Relaxed structures from a DFT study of these cases:
- an inhibitor layer of (dimethylamino)trimethylsilane (bound by SiMe3(NMe2) + F* → C2H6N* + SiC3H9F) on amorphous HfO2 with 6.7 F per nm²
- a full inhibitor layer of (dimethylamino)trimethylsilane (bound by SiMe3(NMe2) + F* → C2H6N* + SiC3H9F) on amorphous HfO2 with 6.7 F per nm²

They can include metastable forms and reference structures, such as a clean host or a free molecule. Learned potentials proposed many of the starting structures, and made any amorphous part.

A slab (C4F6H18Hf28N2O55), relaxed in r2SCAN+rVV10 with the first 49 atoms held:
113
Lattice="11.0452 0 0 -0.3012 10.8186 0 0 0 30" pbc="T T F"
H 3.936 6.808 6
O 4.147 7.473 6.655
H 0.503 1.544 7.021
H 2.618 3.776 7.005
O 1.034 0.885 7.479
O 1.971 3.436 7.627
H 6.892 8.544 7.691
O 1.544 9.102 7.87
O 9.528 8.735 8.066
Hf 3.057 7.979 8.209
H 4.377 10.627 8.22
O 2.018 6.307 8.3
O 4.565 9.685 8.312
O 6.901 8.257 8.61
Hf -0.088 9.996 8.559
O 10.165 4.413 8.75
Hf 2.333 1.742 8.914
O 4.261 1.958 8.916
Hf 1.026 4.792 8.981
H 6.879 6.044 8.958
O 9.872 0.572 9.287
O 6.962 5.309 9.578
O 7.571 2.533 9.751
Hf 8.725 8.243 9.782
O 1.72 0.124 9.932
Hf 5.617 9.168 10.042
O 1.548 3.061 10.13
Hf 8.717 4.309 10.109
O 3.958 7.954 10.117
Hf 5.618 2.347 10.356
O 9.403 6.454 10.389
O 10.53 9.066 10.431
O 5.564 0.263 10.567
Hf 8.797 1.012 10.78
O 7.66 9.826 10.836
O 0.983 5.385 10.872
O 5.046 4.194 10.951
O 6.887 7.56 10.973
O 9.74 2.813 11.216
Hf 6.206 5.764 11.69
O 1.466 8.172 11.661
Hf 0.733 10.249 11.7
Hf -0.152 6.857 11.828
Hf 0.517 3.438 11.92
O 7.726 4.499 11.956
O 4.279 2.079 12.061
O 6.846 1.814 12.203
Hf 3.387 7.977 12.179
O 5.192 9.052 12.168
O 9.939 0.191 12.277
O 0.975 1.494 12.357
O 4.175 6.146 12.357
O 10.297 5.042 12.613
O 2.765 10.199 12.591
Hf 5.156 0.325 12.655
Hf 7.381 8.693 12.748
Hf 4.038 3.961 12.821
O 9.404 8.111 12.837
O 2.048 4.1 13.182
O 6.838 6.842 13.387
O 6.696 10.45 13.513
Hf 7.391 3.183 13.594
O 5.783 4.4 13.653
O 0.406 9.889 13.734
O 0.416 6.846 13.936
Hf 10.735 1.065 14.005
O 2.983 8.086 14.238
O -0.033 3.145 14.253
O 8.809 1.805 14.362
O 3.8 2.722 14.522
O 4.458 0.075 14.574
Hf 10.314 5.131 14.598
O 8.316 4.746 14.753
Hf 10.124 8.613 14.781
Hf 2.216 10.096 14.758
O 6.402 1.91 14.949
O 7.854 8.665 14.944
O 1.536 1.171 15.035
Hf 1.939 3.295 15.118
Hf 7.78 0.247 15.173
Hf 7.505 6.599 15.261
O 3.323 5.15 15.363
Hf 1.929 6.837 15.401
O 9.512 10.517 15.365
O 9.506 6.82 15.643
F 5.461 7.04 15.725
Hf 4.641 1.569 15.928
O 0.86 5.018 15.851
O 0.968 8.601 15.867
H 5.234 9.196 16.716
F 3.02 10.814 16.653
F 5.257 3.478 16.791
Hf 4.642 5.443 16.801
N 6.398 0.288 16.938
F 2.898 2.631 16.869
H 7.813 3.808 16.891
F 3.2 7.036 17.064
N 6.886 5.66 17.2
C 5.699 9.81 17.489
H 7.536 1.962 17.555
C 7.727 4.557 17.672
H 8.736 4.913 17.923
H 6.576 9.285 17.884
C 7.123 1.043 17.974
H 5.964 7.348 18.137
C 6.802 6.661 18.286
H 4.978 9.916 18.309
H 7.947 0.455 18.404
H 7.713 7.271 18.362
H 7.297 4.096 18.568
F 4.179 5.178 18.632
H 6.473 1.335 18.81
H 6.646 6.167 19.25
